Relaxed crystal structures

WB (I41/amd), relaxed in r2SCAN:
{"group": "I4_1/amd", "origin": 1, "cell": {"a": 4.116, "c": 13.755}, "sites": [["W", "8e", 0, 0, 0.2085], ["B", "8e", 0, 0, 0.0583]]}

WReB2 (I41md), relaxed in r2SCAN:
{"group": "I4_1md", "cell": {"a": 3.115, "c": 16.77}, "sites": [["W", "4a", 0, 0, 0.197], ["Re", "4a", 0, 0, 0.806], ["B", "4a", 0, 0, 0.3444], ["B", "4a", 0, 0, 0.6588]]}

OsIrB2 (P-6m2), relaxed in r2SCAN:
{"group": "P-6m2", "cell": {"a": 2.946, "c": 5.581}, "sites": [["Os", "1a", 0, 0, 0], ["Ir", "1b", 0, 0, 0.5], ["B", "2h", "1/3", "2/3", 0.249]]}

ReIrB2 (P-6m2), no spin, relaxed in r2SCAN:
{"group": "P-6m2", "cell": {"a": 2.915, "c": 5.737}, "sites": [["Re", "1a", 0, 0, 0], ["Ir", "1b", 0, 0, 0.5], ["B", "2h", "1/3", "2/3", 0.2501]]}

Os3IrB4 (P-6m2), relaxed in r2SCAN:
{"group": "P-6m2", "cell": {"a": 2.912, "c": 11.321}, "sites": [["Ir", "1a", 0, 0, 0], ["Os", "2g", 0, 0, 0.2484], ["Os", "1b", 0, 0, 0.5], ["B", "2h", "1/3", "2/3", 0.1252], ["B", "2h", "1/3", "2/3", 0.3752]]}

Os4Ir2B5 (P63/mmc), relaxed in r2SCAN:
{"group": "P6_3/mmc", "cell": {"a": 2.868, "c": 33.262}, "sites": [["Os", "4f", "1/3", "2/3", 0.2068], ["Os", "4f", "1/3", "2/3", 0.1204], ["Ir", "4f", "1/3", "2/3", 0.0351], ["B", "2d", "2/3", "1/3", 0.25], ["B", "4f", "2/3", "1/3", 0.1634], ["B", "4f", "2/3", "1/3", 0.076]]}

Os6B5 (P63/mmc), no spin, relaxed in r2SCAN:
{"group": "P6_3/mmc", "cell": {"a": 2.875, "c": 32.773}, "sites": [["Os", "4f", "1/3", "2/3", 0.2063], ["Os", "4f", "1/3", "2/3", 0.1188], ["Os", "4f", "1/3", "2/3", 0.0322], ["B", "2d", "2/3", "1/3", 0.25], ["B", "4f", "2/3", "1/3", 0.1626], ["B", "4f", "2/3", "1/3", 0.0748]]}

Os5Ir2B7 (P-6m2), relaxed in r2SCAN:
{"group": "P-6m2", "cell": {"a": 2.917, "c": 19.771}, "sites": [["Os", "1a", 0, 0, 0], ["Os", "2g", 0, 0, 0.144], ["Ir", "2g", 0, 0, 0.2861], ["Os", "2g", 0, 0, 0.4281], ["B", "2h", "1/3", "2/3", 0.0714], ["B", "2h", "1/3", "2/3", 0.2145], ["B", "2h", "1/3", "2/3", 0.3577], ["B", "1d", "1/3", "2/3", 0.5]]}

Os3IrB4 (P-6m2), no spin, relaxed in r2SCAN:
{"group": "P-6m2", "cell": {"a": 5.822, "c": 2.835}, "sites": [["Ir", "1a", 0, 0, 0], ["Os", "3j", 0.5003, 0.4997, 0], ["B", "1f", "2/3", "1/3", 0.5], ["B", "3k", 0.1712, 0.8288, 0.5]]}

Os6PtB7 (P-6m2), relaxed in r2SCAN:
{"group": "P-6m2", "cell": {"a": 2.921, "c": 19.822}, "sites": [["Pt", "1a", 0, 0, 0], ["Os", "2g", 0, 0, 0.1409], ["Os", "2g", 0, 0, 0.2845], ["Os", "2g", 0, 0, 0.4282], ["B", "2h", "1/3", "2/3", 0.0729], ["B", "2h", "1/3", "2/3", 0.214], ["B", "2h", "1/3", "2/3", 0.3567], ["B", "1d", "1/3", "2/3", 0.5]]}

Os7Ir3B10 (P-6m2), no spin, relaxed in r2SCAN:
{"group": "P-6m2", "cell": {"a": 2.918, "c": 28.224}, "sites": [["Ir", "1a", 0, 0, 0], ["Os", "2g", 0, 0, 0.0995], ["Os", "2g", 0, 0, 0.2002], ["Ir", "2g", 0, 0, 0.2997], ["Os", "2g", 0, 0, 0.3992], ["Os", "1b", 0, 0, 0.5], ["B", "2h", "1/3", "2/3", 0.0501], ["B", "2h", "1/3", "2/3", 0.1498], ["B", "2h", "1/3", "2/3", 0.2495], ["B", "2h", "1/3", "2/3", 0.3498], ["B", "2h", "1/3", "2/3", 0.45]]}

Os12Ir5B17 (P-6m2), relaxed in r2SCAN:
{"group": "P-6m2", "cell": {"a": 2.918, "c": 47.99}, "sites": [["Ir", "1a", 0, 0, 0], ["Os", "2g", 0, 0, 0.0585], ["Os", "2g", 0, 0, 0.1177], ["Ir", "2g", 0, 0, 0.1762], ["Os", "2g", 0, 0, 0.2347], ["Os", "2g", 0, 0, 0.2941], ["Os", "2g", 0, 0, 0.3534], ["Ir", "2g", 0, 0, 0.4119], ["Os", "2g", 0, 0, 0.4704], ["B", "2h", "1/3", "2/3", 0.0295], ["B", "2h", "1/3", "2/3", 0.0881], ["B", "2h", "1/3", "2/3", 0.1468], ["B", "2h", "1/3", "2/3", 0.2057], ["B", "2h", "1/3", "2/3", 0.2646], ["B", "2h", "1/3", "2/3", 0.3235], ["B", "2h", "1/3", "2/3", 0.3824], ["B", "2h", "1/3", "2/3", 0.4414], ["B", "1d", "1/3", "2/3", 0.5]]}

Os12Ir5B17 (P3m1), relaxed in r2SCAN:
{"group": "P3m1", "cell": {"a": 2.906, "c": 48.371}, "sites": [["Ir", "1a", 0, 0, 0], ["Os", "1a", 0, 0, 0.0581], ["Os", "1a", 0, 0, 0.1171], ["Ir", "1a", 0, 0, 0.1753], ["Os", "1a", 0, 0, 0.2334], ["Os", "1a", 0, 0, 0.2923], ["Ir", "1a", 0, 0, 0.3504], ["Os", "1a", 0, 0, 0.4085], ["Os", "1a", 0, 0, 0.4674], ["Os", "1b", "1/3", "2/3", 0.5423], ["Os", "1b", "1/3", "2/3", 0.6011], ["Os", "1b", "1/3", "2/3", 0.66], ["Ir", "1b", "1/3", "2/3", 0.7182], ["Os", "1b", "1/3", "2/3", 0.7764], ["Os", "1b", "1/3", "2/3", 0.8353], ["Os", "1b", "1/3", "2/3", 0.8944], ["Ir", "1b", "1/3", "2/3", 0.9525], ["B", "1b", "1/3", "2/3", 0.0277], ["B", "1b", "1/3", "2/3", 0.0872], ["B", "1b", "1/3", "2/3", 0.1458], ["B", "1b", "1/3", "2/3", 0.2045], ["B", "1b", "1/3", "2/3", 0.2628], ["B", "1b", "1/3", "2/3", 0.3211], ["B", "1b", "1/3", "2/3", 0.3797], ["B", "1b", "1/3", "2/3", 0.4379], ["B", "1b", "1/3", "2/3", 0.4969], ["B", "1a", 0, 0, 0.5129], ["B", "1a", 0, 0, 0.572], ["B", "1a", 0, 0, 0.6303], ["B", "1a", 0, 0, 0.6887], ["B", "1a", 0, 0, 0.7476], ["B", "1a", 0, 0, 0.8062], ["B", "1a", 0, 0, 0.865], ["B", "1a", 0, 0, 0.9247]]}
